Relaxed structures: amorphous SiO2/HfO2 with an oxide layer of 75% Sr and 25% Na

Each slab has the added oxide between SiO2 below and HfO2 above. Learned potentials melted, quenched and relaxed it. DFT then relaxed only its middle, for up to 12 steps.

A slab (Hf24Na2O103Si24Sr6), relaxed in r2SCAN:
159
Lattice="10.5 0 0 0 10.5 0 0 0 29" pbc="T T F"
O 0.8 4.905 5.326
O 2.121 7.28 5.31
O 3.674 9.359 5.616
O 4.831 1.484 5.72
O 0.813 2.128 5.672
O 10.127 7.461 5.681
O 3.021 3.514 5.787
Si 0.868 6.426 5.894
O 6.137 9.443 5.951
Si 1.425 3.586 6.075
O 0.05 10.174 6.085
Si 4.831 10.38 6.194
Si 3.241 7.932 6.282
Si 4.372 2.923 6.476
O 5.405 4.219 6.46
O 4.287 6.705 6.467
Si 9.913 8.779 6.635
O 6.742 6.724 6.703
Si 0.687 0.964 6.822
Si 6.857 8.357 6.947
O 8.355 8.876 6.865
Si 5.452 5.758 7.074
O 1.055 6.288 7.513
O 2.126 0.716 7.564
O 1.073 3.748 7.65
O 2.691 8.242 7.8
O 4.603 10.493 7.786
O 10.264 1.556 8.045
O 4.023 2.496 8.019
O 0.096 8.623 8.097
Si 3.498 0.993 8.417
Si 1.317 7.613 8.403
O 6.269 8.581 8.433
O 5.309 5.519 8.68
Si 0.381 2.865 8.805
O 6.47 0.662 9.392
O 9.557 3.456 9.539
Si 6.537 9.556 9.677
O 3.436 0.696 9.982
O 1.509 2.91 9.985
O 5.632 3.202 9.983
Si 4.986 4.678 10.033
O 1.507 7.43 9.982
O 7.971 9.146 10.285
O 3.406 4.795 10.366
Si 6.28 1.826 10.516
O 5.257 9.289 10.662
O 7.769 2.083 10.98
Si 8.952 3.165 11
Si 2.045 4.051 11.08
Si 4.269 0.026 11.224
O 0.876 5.251 11.168
O 5.781 5.479 11.254
Si 0.794 6.886 11.386
O 8.332 4.564 11.512
O 9.783 7.565 11.453
Si 8.833 8.884 11.635
O 5.339 1.193 11.702
Sr 3.969 7.412 11.84
O 9.726 10.188 12.008
O 9.933 2.485 12.104
Si 6.958 4.944 12.301
O 3.389 9.818 12.29
O 2.454 3.479 12.475
O 1.694 7.36 12.606
O 7.682 8.707 12.787
Si 9.691 1.052 12.97
O 7.498 6.183 13.21
O 6.506 3.797 13.287
Si 6.938 7.62 13.746
O 8.312 1.165 13.775
O 5.351 7.49 13.855
O 0.435 0.96 13.973
Sr 1.844 9.475 14.061
Sr 9.113 3.902 14.434
Sr 6.003 1.838 14.684
Sr 2.218 2.616 14.662
Na 5.723 5.128 14.944
O 7.592 7.958 15.208
O 3.721 0.329 15.322
O 4.308 3.568 15.637
Sr 8.867 10.153 15.708
O 0.573 4.053 15.794
O 7.808 5.479 16.013
O 0.559 9.222 16.018
O 7.95 2.725 16.158
Na 4.275 7.394 16.336
Si 7.703 7.002 16.552
O 5.941 9.619 17.178
Hf 4.088 10.415 17.167
O 6.312 7.04 17.428
O 8.879 7.648 17.433
O 5.259 1.714 17.471
O 2.516 5.909 17.495
Hf 4.304 3.509 17.556
Hf 7.945 3.981 17.608
Hf 0.948 4.552 17.631
O 2.931 8.695 17.686
O 9.688 0.213 17.785
Hf 0.993 9.58 17.838
O 2.342 0.705 17.914
O 2.391 3.209 17.85
O 6.011 4.484 17.87
O 9.546 5.185 17.922
O 0.23 2.759 18.913
O 7.729 2.447 18.977
O 0.68 7.93 18.997
Hf 6.228 8.923 19.025
Hf 9.441 6.745 19.24
Hf 2.618 6.948 19.154
Hf 9.39 1.284 19.325
Hf 5.972 6.006 19.255
O 4.653 7.624 19.322
Hf 2.087 1.96 19.448
Hf 5.899 1.623 19.478
O 4.76 10.376 19.531
O 4.113 2.448 19.582
O 7.531 0.009 19.698
O 7.773 5.105 19.685
O 4.124 5.209 19.654
O 0.881 5.537 19.664
O 7.551 7.544 19.691
O 0.742 0.312 19.8
O 2.477 3.569 21.295
O 5.974 3.571 21.297
O 9.476 3.565 21.299
O 2.476 8.817 21.311
O 5.975 8.818 21.311
O 9.475 8.814 21.309
O 2.477 0.843 21.498
O 5.979 0.843 21.5
O 9.477 0.838 21.503
O 2.476 6.095 21.496
O 5.982 6.095 21.5
O 9.479 6.093 21.496
Hf 0.727 4.981 21.781
Hf 4.228 4.983 21.781
Hf 7.729 4.981 21.784
Hf 0.728 10.229 21.794
Hf 4.227 10.23 21.794
Hf 7.726 10.228 21.796
Hf 2.478 2.319 22.88
Hf 5.978 2.319 22.881
Hf 9.478 2.314 22.883
Hf 2.478 7.562 22.89
Hf 5.979 7.564 22.892
Hf 9.479 7.561 22.89
O 0.728 1.171 23.313
O 4.228 1.172 23.311
O 7.728 1.17 23.316
O 0.73 3.609 23.252
O 4.224 3.611 23.252
O 7.723 3.608 23.253
O 0.727 6.415 23.312
O 4.227 6.416 23.31
O 7.733 6.415 23.314
O 0.728 8.856 23.266
O 4.226 8.856 23.266
O 7.723 8.855 23.267

A slab (Hf24Na2O103Si24Sr6), relaxed in r2SCAN:
159
Lattice="10.5 0 0 0 10.5 0 0 0 29" pbc="T T F"
O 8.537 1.519 5.317
O 7.318 6.586 5.419
O 7.627 9.33 5.354
O 9.685 7.836 5.549
O 8.149 4.062 5.592
O 0.241 3.421 5.66
O 1.026 5.926 5.823
Si 7.677 0.293 6.048
Si 9.214 2.897 5.976
O 5.529 4.662 5.964
Si 8.112 7.9 5.984
O 2.837 4.144 6.211
Si 7.079 5.138 6.154
Si 0.442 7.311 6.402
O 6.146 0.677 6.481
Si 1.261 4.443 6.461
O 1.574 8.473 6.668
Si 4.309 4.074 6.89
O 4.557 2.524 7.202
O 8.451 0.153 7.466
O 9.367 2.627 7.574
O 7.882 7.853 7.605
O 7.405 5.312 7.745
Si 5.653 1.527 7.801
O 10.353 6.924 7.853
O 3.285 7.091 7.966
O 0.984 4.418 8.081
Si 2.449 8.462 8.051
Si 8.473 1.536 8.334
O 4.376 4.827 8.324
O 7.002 2.208 8.404
O 3.362 9.729 8.399
Si 7.291 6.694 8.594
O 5.745 7.101 8.742
Si 0.076 5.556 8.82
Si 4.351 6.326 8.9
O 5.124 0.781 9.1
O 9.385 4.571 9.281
O 1.54 8.444 9.429
Si 3.807 0.046 9.742
O 9.032 1.851 9.868
O 7.97 6.668 10.047
O 0.644 6.155 10.192
Si 9.283 3.431 10.442
O 3.917 6.129 10.43
O 2.753 0.957 10.464
Si 1.091 7.614 10.74
Na 6.848 8.86 10.714
O 4.498 9.469 10.769
O 0.148 3.247 11.251
O 8.139 4.17 11.346
Si 7.944 5.791 11.488
O 10.465 8.52 11.47
Sr 0.47 0.726 11.555
Si 3.118 5.916 11.842
O 2.178 7.252 11.883
O 2.339 4.507 11.954
O 6.45 5.981 11.998
O 6.224 0.125 12.331
O 9.043 6.51 12.405
Si 4.85 9.687 12.374
Si 1.061 3.647 12.632
O 8.216 8.982 12.585
Sr 4.006 2.164 12.78
Si 9.522 8.041 12.809
O 5.371 8.219 12.759
O 8.806 1.028 12.857
O 1.639 2.207 13.032
O 4.154 5.907 13.067
Si 5.584 6.685 13.194
O 3.674 10.266 13.243
Si 7.68 10.463 13.269
O 0.197 4.399 13.697
O 10.373 8.082 14.133
Na 8.965 2.797 14.455
O 6.245 6.632 14.602
O 7.273 10.253 14.772
O 5.068 2.605 14.854
Sr 1.944 9.597 15.078
Sr 10.468 5.865 15.559
O 3.262 7.92 15.948
Sr 5.714 8.776 15.852
O 3.123 1.06 16.024
Si 3.996 2.437 16.034
O 8.424 4.391 16.035
Sr 5.897 4.836 16.029
O 3.277 3.899 16.153
O 6.753 6.693 17.544
O 4.604 2.321 17.614
O 1.671 5.939 17.631
O 1.801 9.559 17.659
O 9.745 2.338 17.839
O 7.22 2.352 17.778
O 7.077 9.528 17.824
Hf 8.5 4.001 17.947
O 4.277 5.97 17.856
O 9.439 6.093 17.895
Hf 3.038 7.739 17.885
O 4.371 9.508 17.868
O 9.561 9.461 17.871
O 2.041 2.499 18.065
Hf 3.015 0.672 18.16
Hf 2.939 4.37 18.15
Hf 8.326 0.691 18.272
Hf 8.246 7.818 18.319
O 6.792 4.397 19.082
Hf 5.765 2.519 19.306
Hf 5.689 6.144 19.308
Hf 0.483 9.457 19.343
Hf 0.54 2.484 19.425
Hf 0.401 6.023 19.357
O 1.578 7.729 19.441
Hf 5.688 9.526 19.405
O 1.59 0.654 19.648
O 6.87 0.76 19.68
O 4.332 4.152 19.745
O 1.55 4.341 19.657
O 4.33 7.775 19.747
O 4.34 0.807 19.773
O 9.57 4.197 19.774
O 6.901 7.807 19.808
O 9.571 0.725 19.851
O 9.59 7.757 19.879
O 0.232 2.494 21.494
O 5.479 2.499 21.474
O 0.23 5.998 21.497
O 5.477 6.003 21.476
O 0.231 9.501 21.495
O 5.477 9.509 21.472
O 2.95 2.501 21.677
O 8.204 2.496 21.681
O 2.948 6.002 21.674
O 8.205 5.999 21.684
O 2.948 9.502 21.675
O 8.204 9.498 21.68
Hf 9.322 0.747 21.976
Hf 4.067 0.752 21.956
Hf 9.319 4.247 21.979
Hf 4.066 4.252 21.957
Hf 9.32 7.75 21.979
Hf 4.065 7.754 21.955
Hf 1.486 2.498 23.076
Hf 6.727 2.497 23.062
Hf 1.486 6 23.076
Hf 6.727 6 23.063
Hf 1.486 9.5 23.077
Hf 6.728 9.501 23.061
O 5.435 0.756 23.433
O 5.434 4.254 23.43
O 5.435 7.759 23.426
O 2.635 0.749 23.494
O 7.877 0.746 23.495
O 0.191 0.751 23.453
O 0.189 4.249 23.453
O 7.873 4.247 23.494
O 2.634 4.251 23.491
O 2.635 7.75 23.493
O 0.19 7.751 23.453
O 7.875 7.75 23.496

A slab (Hf24Na2O103Si24Sr6), relaxed in r2SCAN:
159
Lattice="10.5 0 0 0 10.5 0 0 0 29" pbc="T T F"
O 0.289 7.352 5.398
O 8.168 8.371 5.397
O 5.524 9.154 5.528
O 7.539 0.433 5.557
O 8.546 5.795 5.606
O 2.95 8.216 5.603
O 7.878 3.098 5.932
Si 9.219 7.242 5.931
Si 7.068 9.426 5.998
O 3.415 0.221 6.259
O 9.895 1.526 6.325
O 10.325 4.081 6.303
Si 1.636 7.568 6.325
Si 4.06 9.236 6.258
Si 8.265 1.59 6.434
Si 8.732 4.411 6.425
O 1.94 2.366 6.452
Si 0.412 2.685 6.868
O 2.099 6.208 7.098
Si 2.875 1.327 7.303
O 9.375 7.399 7.549
O 1.203 8.597 7.515
O 7.112 9.356 7.63
O 4.313 8.902 7.809
O 4.19 2.051 7.949
O 7.849 1.303 8.013
O 8.316 4.594 7.969
Si 10.303 8.498 8.312
O 9.588 9.929 8.262
O 1.874 0.763 8.493
O 0.317 2.795 8.497
O 5.764 4.244 8.498
O 3.12 4.274 8.523
Si 2.657 5.803 8.572
Si 8.041 10.284 8.598
Si 4.426 3.384 8.851
O 3.954 6.67 9.028
Si 7.185 4.838 9.087
Si 4.09 8.275 9.238
O 6.992 6.445 9.296
Si 0.998 1.71 9.507
O 1.441 5.817 9.625
O 10.444 7.947 9.847
O 5.461 8.542 10.021
O 2.821 8.828 10.064
O 7.615 10.404 10.12
O 10.429 0.931 10.444
O 4.522 3.029 10.43
O 7.758 4.282 10.524
Si 6.45 7.364 10.496
O 2.012 2.4 10.559
Si 0.538 6.66 10.655
O 9.93 5.687 11.302
O 7.658 8.138 11.266
Si 3.404 2.291 11.39
O 5.586 6.469 11.541
O 3.951 0.766 11.579
Si 2.338 8.7 11.614
Si 7.594 9.736 11.589
Si 8.651 4.761 11.842
O 1.651 7.19 11.78
Si 0.004 0.358 11.981
O 1.104 9.65 11.96
O 8.976 10.225 12.344
O 6.232 10.199 12.352
O 3.661 8.906 12.546
Na 3.217 5.408 12.739
Si 4.603 10.275 12.734
O 3.293 3.045 12.779
O 7.713 5.703 12.776
O 9.053 3.623 12.879
Si 6.248 6.351 13.04
O 0.431 1.346 13.131
Na 0.817 3.678 13.187
Sr 5.714 2.808 13.677
O 6.461 7.763 13.736
O 5.294 5.342 13.848
O 4.467 0.429 14.177
O 0.06 5.583 14.537
Sr 2.304 1.596 14.922
O 2.53 4.908 14.879
Sr 9.307 1.027 14.995
Hf 9.085 4.492 15.136
Sr 10.256 7.821 15.12
O 7.507 3.088 15.409
O 0.139 3.115 15.458
O 8.148 6.287 15.621
O 4.709 3.426 15.68
Hf 6.819 7.67 15.707
O 8.072 9.222 15.7
O 0.854 9.927 15.653
Hf 4.218 5.44 15.751
O 4.779 7.416 15.893
Hf 1.232 4.705 16.469
Hf 6.239 3.432 16.992
Sr 4.364 9.639 16.96
O 0.835 6.662 17.097
O 6.444 0.474 17.245
O 2.597 0.72 17.196
O 9.646 4.78 17.226
O 5.999 5.399 17.214
O 9.622 0.586 17.358
O 3.045 5.458 17.357
Hf 0.942 9.971 17.637
Hf 8.134 9.835 17.728
O 1.648 3.252 17.929
O 6.671 8.168 17.855
O 9.706 8.46 18.076
O 2.42 8.591 18.2
O 4.711 2.693 18.275
O 7.358 2.895 18.524
Hf 9.8 6.448 18.471
Hf 2.808 1.868 18.817
Sr 9.781 2.604 18.781
Hf 2.531 6.74 18.8
Hf 6.23 6.557 18.906
Hf 6.124 1.365 19.044
O 1.106 0.676 19.334
O 4.358 0.406 19.428
O 7.996 5.825 19.352
O 4.382 6.106 19.447
O 7.811 0.231 19.487
O 0.884 5.765 19.465
O 2.677 1.74 21.078
O 6.173 1.737 21.076
O 9.676 1.735 21.076
O 2.669 6.988 21.072
O 6.176 6.986 21.074
O 9.678 6.985 21.074
O 2.674 4.462 21.267
O 6.176 4.46 21.268
O 9.676 4.457 21.263
O 2.676 9.714 21.269
O 6.175 9.71 21.266
O 9.676 9.709 21.265
Hf 0.926 0.33 21.559
Hf 4.426 0.331 21.56
Hf 7.926 0.327 21.558
Hf 0.924 5.579 21.556
Hf 4.425 5.577 21.555
Hf 7.927 5.577 21.556
Hf 2.675 2.994 22.66
Hf 6.175 2.992 22.659
Hf 9.676 2.993 22.658
Hf 2.674 8.242 22.657
Hf 6.175 8.243 22.656
Hf 9.676 8.242 22.657
O 0.926 1.702 23.032
O 4.426 1.703 23.033
O 7.925 1.701 23.028
O 0.925 6.951 23.03
O 4.421 6.952 23.023
O 7.927 6.951 23.026
O 0.923 4.144 23.085
O 4.425 4.144 23.085
O 7.927 4.143 23.086
O 0.924 9.393 23.086
O 4.426 9.393 23.086
O 7.924 9.392 23.085

A slab (Hf24Na2O103Si24Sr6), relaxed in r2SCAN:
159
Lattice="10.5 0 0 0 10.5 0 0 0 29" pbc="T T F"
O 8.62 4.161 5.296
O 5.714 4.137 5.488
O 0.747 5.16 5.454
O 2.702 7.331 5.581
O 5.277 7.773 5.768
O 3.892 2.138 5.916
O 7.341 6.293 5.905
Si 7.195 4.681 5.966
Si 10.064 4.243 6.115
O 3.81 9.864 6.093
O 3.202 4.806 6.204
Si 2.022 5.938 6.17
Si 4.367 3.67 6.338
Si 3.845 8.242 6.335
O 0.061 2.708 6.464
Si 6.628 7.547 6.621
O 7.486 8.92 6.554
O 9.301 0.423 6.734
Si 3.911 0.792 6.874
Si 8.727 9.537 7.385
O 7.202 4.192 7.504
O 9.757 8.275 7.467
Si 9.943 1.676 7.589
O 9.688 4.899 7.567
O 1.394 6.51 7.553
O 2.667 0.768 7.884
O 5.21 1.019 7.87
O 4.679 3.568 7.928
O 3.847 7.892 7.939
O 6.277 7.185 8.188
Si 0.535 7.675 8.274
Si 8.517 4.153 8.424
O 8.979 2.593 8.54
O 1.433 8.998 8.517
O 0.371 0.977 8.72
O 8.257 10.079 8.835
Si 1.675 0.043 8.921
Si 5.148 2.332 8.856
Si 4.896 7.31 9.046
O 10.37 6.931 9.562
O 6.495 2.606 9.736
O 4.623 5.809 9.693
O 3.997 2.166 9.969
O 8.255 4.436 9.994
O 2.079 5.794 10.256
O 4.761 8.263 10.326
Si 8.399 0.104 10.426
O 2.279 10.476 10.367
Si 7.723 3.021 10.738
O 8.71 1.709 10.82
Si 3.531 5.515 10.883
Si 0.694 6.441 10.878
O 9.619 9.752 11.05
O 7.029 10.439 11.292
O 4.491 0.002 11.629
Si 4.052 2.486 11.554
O 3.666 4.07 11.611
O 0.968 7.893 11.613
Na 7.082 6.076 11.817
O 0.162 5.383 11.934
Si 4.46 8.065 11.949
Si 2.777 10.469 11.907
O 3.744 6.569 12.082
O 5.502 2.146 12.209
O 7.621 3.61 12.239
Si 0.13 9.193 12.231
Si 5.861 0.512 12.324
O 2.843 1.675 12.322
O 3.199 8.938 12.629
O 1.216 10.372 12.603
Sr 0.633 3.091 12.658
O 5.84 7.966 12.697
O 9.88 8.665 13.51
O 6.146 0.124 13.847
Si 7.7 3.973 13.867
Sr 1.473 6.786 13.934
O 7.325 5.542 14.004
Sr 7.606 8.6 14.073
O 9.203 3.479 14.339
O 1.603 4.016 14.698
O 6.549 3.374 14.836
Sr 3.884 9.873 14.969
O 4.14 5.45 15.324
O 10.129 6.175 15.345
O 2.727 7.936 15.63
Hf 10.469 4.173 15.844
Hf 6.054 5.269 15.827
O 7.016 7.222 15.986
O 3.799 1.45 16.144
Hf 2.868 3.201 16.435
Sr 6.556 1.813 16.628
O 0.926 2.678 16.784
Hf 3.38 6.613 16.836
Hf 8.867 6.674 16.812
O 7.818 4.842 16.869
O 5.17 9.714 17.13
O 4.978 3.87 17.215
O 2.135 5.044 17.238
O 8.501 8.691 17.365
O 5.223 6.674 17.586
O 10.129 5.165 17.659
Hf 6.38 8.286 17.789
O 1.89 10.202 17.758
Hf 3.767 0.516 18.165
O 8.577 2.523 18.246
O 2.974 2.394 18.427
O 2.545 7.23 18.625
O 5.401 1.598 18.82
O 8.003 6.628 18.761
Hf 8.452 4.358 18.857
Sr 0.527 1.857 19.064
Hf 1.301 5.567 19.052
O 0.105 7.311 19.125
Hf 4.745 3.49 19.211
Hf 1.593 8.898 19.21
Hf 8.841 8.38 19.419
O 6.968 9.267 19.5
O 6.603 4.244 19.726
Na 7.416 1.445 19.833
O 3.114 4.651 19.786
O 10.264 9.848 19.774
O 3.273 9.888 19.823
O 10.298 4.367 19.868
O 1.467 3.106 21.447
O 4.966 3.111 21.444
O 8.474 3.106 21.447
O 1.471 8.355 21.454
O 4.97 8.36 21.452
O 8.479 8.355 21.455
O 1.466 0.383 21.65
O 4.968 0.385 21.644
O 8.471 0.382 21.648
O 1.469 5.634 21.648
O 4.97 5.638 21.64
O 8.471 5.634 21.644
Hf 3.22 4.523 21.928
Hf 6.719 4.524 21.927
Hf 10.22 4.521 21.932
Hf 3.217 9.772 21.937
Hf 6.718 9.773 21.936
Hf 10.22 9.77 21.941
Hf 1.467 1.861 23.035
Hf 4.967 1.861 23.029
Hf 8.468 1.858 23.033
Hf 1.47 7.106 23.039
Hf 4.971 7.108 23.034
Hf 8.473 7.105 23.038
O 3.217 3.156 23.403
O 6.716 3.155 23.399
O 10.218 3.154 23.408
O 3.219 8.404 23.411
O 6.721 8.403 23.408
O 10.223 8.402 23.417
O 3.218 0.715 23.459
O 6.716 0.715 23.457
O 10.216 0.713 23.463
O 3.223 5.961 23.456
O 6.72 5.961 23.455
O 10.219 5.96 23.46

A slab (Hf24Na2O103Si24Sr6), relaxed in r2SCAN:
159
Lattice="10.5 0 0 0 10.5 0 0 0 29" pbc="T T F"
O 6.755 5.609 5.507
O 3.919 6.022 5.497
O 9.316 6.219 5.514
O 10.026 8.776 5.513
O 8.464 3.611 5.681
O 1.366 6.71 5.679
O 8.96 0.891 5.896
Si 8.218 5.173 6.08
Si 10.4 7.28 6.081
O 2.693 2.35 6.194
O 5.055 3.831 6.248
Si 5.292 5.45 6.18
O 0.951 0.298 6.361
Si 9.948 10.167 6.364
Si 2.692 6.386 6.531
Si 8.991 2.382 6.6
O 4.995 1.237 6.888
Si 4.161 2.634 6.865
O 0.071 2.704 6.873
Si 1.38 1.749 6.959
O 3.12 7.67 7.425
O 5.401 6.365 7.547
O 5.299 9.043 7.499
O 2.547 5.173 7.624
O 8.339 5.241 7.699
O 10.437 7.407 7.712
O 9.418 9.768 7.862
Si 5.199 0.071 8.014
O 8.08 2.36 7.954
Si 4.609 7.704 8.082
O 3.86 3.095 8.388
O 1.715 1.569 8.523
O 6.625 0.3 8.722
Si 9.597 8.398 8.712
O 3.906 0.121 8.993
Si 3.162 4.442 8.952
O 8.208 7.57 8.981
Si 8.342 5.941 9.14
Si 7.551 1.537 9.271
Si 2.787 1.058 9.724
O 4.406 7.76 9.678
O 4.256 5.221 9.825
O 1.896 4.174 9.94
O 7.007 5.419 9.928
O 9.626 5.484 9.999
O 6.792 2.741 10.059
O 10.333 8.51 10.117
O 8.547 0.952 10.411
O 1.946 0.112 10.734
Si 4.103 6.574 10.749
O 3.604 2.101 10.751
Si 6.862 4.121 10.881
O 2.467 6.398 11.225
Si 1.913 4.868 11.404
Si 9.505 5.339 11.619
Si 9.934 8.372 11.682
O 5.534 3.96 11.817
O 8.209 4.346 11.876
Si 8.843 0.546 11.992
Si 4.177 2.94 12.045
O 8.742 9.393 12.039
O 0.441 4.726 12.104
O 4.888 6.814 12.065
O 10.441 0.917 12.212
O 9.454 6.884 12.163
Si 1.285 10.475 12.229
O 2.92 4.017 12.379
O 0.797 8.887 12.405
Na 2.977 8.219 12.769
O 7.94 1.162 13.136
O 2.257 0.328 13.417
O 4.551 2.199 13.37
Na 6.794 2.983 13.569
Sr 1.299 2.531 14.111
Sr 5.378 5.934 14.182
O 7.685 5.665 14.638
O 3.959 8.187 14.61
O 9.58 2.826 14.832
Sr 4.434 0.436 15.056
O 9.732 10.195 15.124
Hf 8.367 1.036 15.326
Sr 8.666 7.998 15.287
O 10.353 5.942 15.521
O 6.839 10.157 15.531
O 7.166 2.89 15.731
Hf 8.851 4.469 15.672
O 2.177 2.125 16.209
Si 3.959 7.874 16.169
O 4.999 6.661 16.45
Sr 1.093 9.994 16.684
O 2.429 7.555 16.765
O 4.527 9.14 17.003
Hf 0.807 6.262 17.267
O 7.852 1.012 17.413
O 5.241 1.231 17.413
O 10.304 4.324 17.412
O 7.799 4.753 17.45
O 7.292 7.977 17.445
O 10.144 7.968 17.367
O 10.418 1.346 17.55
O 5.271 4.375 17.557
Hf 6.594 2.793 17.699
Hf 6.46 9.9 17.651
Hf 1.271 2.846 17.809
O 2.324 5.009 17.984
Hf 6.397 6.195 17.95
O 2.541 10.497 18.543
Hf 4.025 1.049 19.089
Hf 9.214 1 19.079
O 2.799 2.726 19.099
Hf 3.956 4.417 19.065
Hf 9.136 4.555 19.146
Hf 9.047 8.117 19.083
Sr 3.163 8.306 19.125
O 7.919 9.8 19.147
O 8.014 2.83 19.166
O 0.074 6.28 19.342
O 5.037 6.248 19.439
O 7.941 6.322 19.382
O 5.257 9.916 19.476
O 5.313 2.829 19.559
O 0.025 2.889 19.606
O 10.398 9.757 19.558
O 4.091 1.067 21.202
O 9.341 1.072 21.2
O 4.095 4.567 21.203
O 9.344 4.573 21.201
O 4.097 8.072 21.205
O 9.348 8.065 21.203
O 1.366 1.066 21.396
O 6.615 1.068 21.399
O 1.37 4.567 21.398
O 6.619 4.568 21.397
O 1.375 8.066 21.396
O 6.622 8.065 21.398
Hf 0.252 2.817 21.683
Hf 5.501 2.818 21.686
Hf 0.254 6.318 21.687
Hf 5.505 6.317 21.687
Hf 0.254 9.815 21.683
Hf 5.503 9.816 21.687
Hf 2.837 1.065 22.785
Hf 8.086 1.067 22.784
Hf 2.837 4.564 22.786
Hf 8.089 4.567 22.786
Hf 2.84 8.066 22.788
Hf 8.091 8.066 22.787
O 1.688 2.814 23.212
O 4.128 2.816 23.155
O 6.938 2.819 23.213
O 9.379 2.819 23.152
O 1.691 6.317 23.216
O 4.132 6.314 23.156
O 6.942 6.316 23.215
O 9.383 6.317 23.158
O 1.69 9.815 23.212
O 4.132 9.818 23.16
O 6.94 9.816 23.213
O 9.381 9.819 23.151

A slab (Hf24Na2O103Si24Sr6), relaxed in r2SCAN:
159
Lattice="10.5 0 0 0 10.5 0 0 0 29" pbc="T T F"
O 10.09 9.16 5.226
O 9.346 1.275 5.31
O 10.116 6.56 5.296
O 9.196 4.045 5.442
O 2.081 8.043 5.535
Si 0.441 7.893 5.807
O 7.469 5.895 5.976
Si 9.2 10.285 6.002
Si 9.087 5.543 6.087
O 4.703 9.292 6.126
O 7.614 9.796 6.098
Si 9.341 2.633 6.231
O 5.853 1.203 6.292
O 4.55 5.86 6.283
Si 3.198 8.731 6.608
Si 6.062 10.117 6.638
Si 6.083 5.442 6.749
O 5.995 3.833 6.753
O 0.166 2.857 7.133
Si 6.465 2.39 7.235
O 8.076 2.392 7.211
O 2.293 9.936 7.202
O 0.282 7.858 7.449
O 10.027 10.475 7.407
Si 3.392 6.002 7.484
O 1.754 5.787 7.55
O 9.614 5.577 7.664
O 3.493 7.612 7.761
Si 1.002 10.329 8.102
O 6.267 6.156 8.192
Si 0.398 6.431 8.259
O 6.15 9.936 8.254
O 3.85 4.76 8.454
O 1.461 1.271 8.683
Si 0.568 2.601 8.675
O 6.029 2.026 8.753
Si 6.331 0.591 9.384
O 1.555 3.722 9.356
O 0.85 9.519 9.509
O 9.739 2.524 9.588
Si 3.141 3.975 9.738
O 7.859 0.562 9.822
O 0.256 6.505 9.84
Sr 5.312 7.31 9.936
O 3.72 2.557 10.301
O 5.282 0.383 10.566
Si 8.899 1.535 10.582
O 3.469 5.1 10.823
Na 9.301 4.566 10.953
Si 0.482 9.872 11.066
O 9.83 0.475 11.288
Si 4.593 1.659 11.37
Si 0.525 6.962 11.448
O 8.223 2.638 11.534
O 2.127 7.098 11.574
O 10.435 8.471 11.653
O 1.672 0.091 11.841
O 5.694 2.657 12.008
Si 3.29 6.086 12.129
O 4.63 6.949 12.248
O 10.326 5.896 12.374
O 3.843 0.881 12.535
Si 7.144 2.477 12.802
Si 2.33 0.822 13.146
O 2.852 5.125 13.335
O 7.367 1.129 13.547
O 7.389 3.855 13.641
O 2.059 2.311 13.705
O 2.009 10.277 14.36
Hf 3.708 3.596 14.544
O 1.892 7.54 14.489
Sr 0.78 5.437 14.61
O 5.246 4.981 14.697
Sr 4.716 7.576 14.761
O 4.552 1.951 14.952
Si 6.755 4.497 15.01
Na 8.572 8.714 15.085
Si 1.694 8.893 15.291
O 7.671 5.831 15.383
O 6.372 8.973 15.577
Sr 6.485 0.87 15.71
O 0.284 9.07 16.071
O 6.797 3.461 16.23
O 2.844 3.845 16.244
O 2.99 9.043 16.298
Sr 2.747 1.174 16.368
O 9.833 4.827 16.57
Si 8.623 5.887 16.722
O 8.937 7.423 17.114
Sr 6.55 8.829 17.944
O 1.321 2.451 18.012
O 4.769 2.472 18.027
O 7.815 5.313 18.03
O 8.607 10.212 18.024
O 4.634 10.431 17.997
O 8.426 2.575 18.135
O 1.371 10.346 18.135
O 4.884 4.954 18.166
Hf 10.239 8.99 18.173
Hf 6.515 3.57 18.294
O 1.348 4.957 18.268
Hf 3.115 9.094 18.345
Hf 10.2 3.567 18.374
Hf 3.122 3.803 18.366
O 4.368 7.631 18.603
O 1.561 7.797 18.591
Hf 8.357 0.984 19.62
O 9.858 7.448 19.614
Hf 1.329 1.102 19.723
Hf 4.873 1.068 19.659
Hf 1.135 6.24 19.707
Hf 5.012 6.176 19.734
O 6.599 2.174 19.766
Hf 8.257 6.284 19.805
O 6.681 7.37 19.83
O 10.126 2.19 19.934
O 3.068 2.289 19.856
O 9.985 4.883 20.053
O 3.087 5.21 20.101
O 10.157 10.126 20.105
O 6.599 10.249 20.128
O 6.615 4.799 20.161
O 3.095 10.135 20.163
O 1.334 0.805 21.811
O 4.845 0.799 21.816
O 8.345 0.804 21.813
O 4.844 6.049 21.81
O 1.329 6.052 21.808
O 8.333 6.055 21.811
O 1.334 3.529 22.002
O 4.837 3.523 22
O 8.335 3.528 22.004
O 1.339 8.779 21.998
O 4.842 8.776 22.003
O 8.34 8.777 22.009
Hf 3.086 4.642 22.29
Hf 6.586 4.646 22.294
Hf 10.083 4.647 22.292
Hf 3.09 9.895 22.295
Hf 6.593 9.895 22.297
Hf 10.09 9.899 22.295
Hf 1.335 2.062 23.393
Hf 4.838 2.061 23.395
Hf 8.337 2.061 23.395
Hf 1.336 7.312 23.389
Hf 4.839 7.309 23.392
Hf 8.339 7.309 23.396
O 3.087 0.77 23.762
O 6.594 0.771 23.766
O 10.09 0.771 23.769
O 3.086 3.211 23.82
O 6.583 3.212 23.824
O 10.085 3.213 23.822
O 3.087 6.019 23.754
O 6.588 6.019 23.768
O 10.084 6.021 23.764
O 3.087 8.459 23.82
O 6.587 8.461 23.825
O 10.093 8.462 23.822
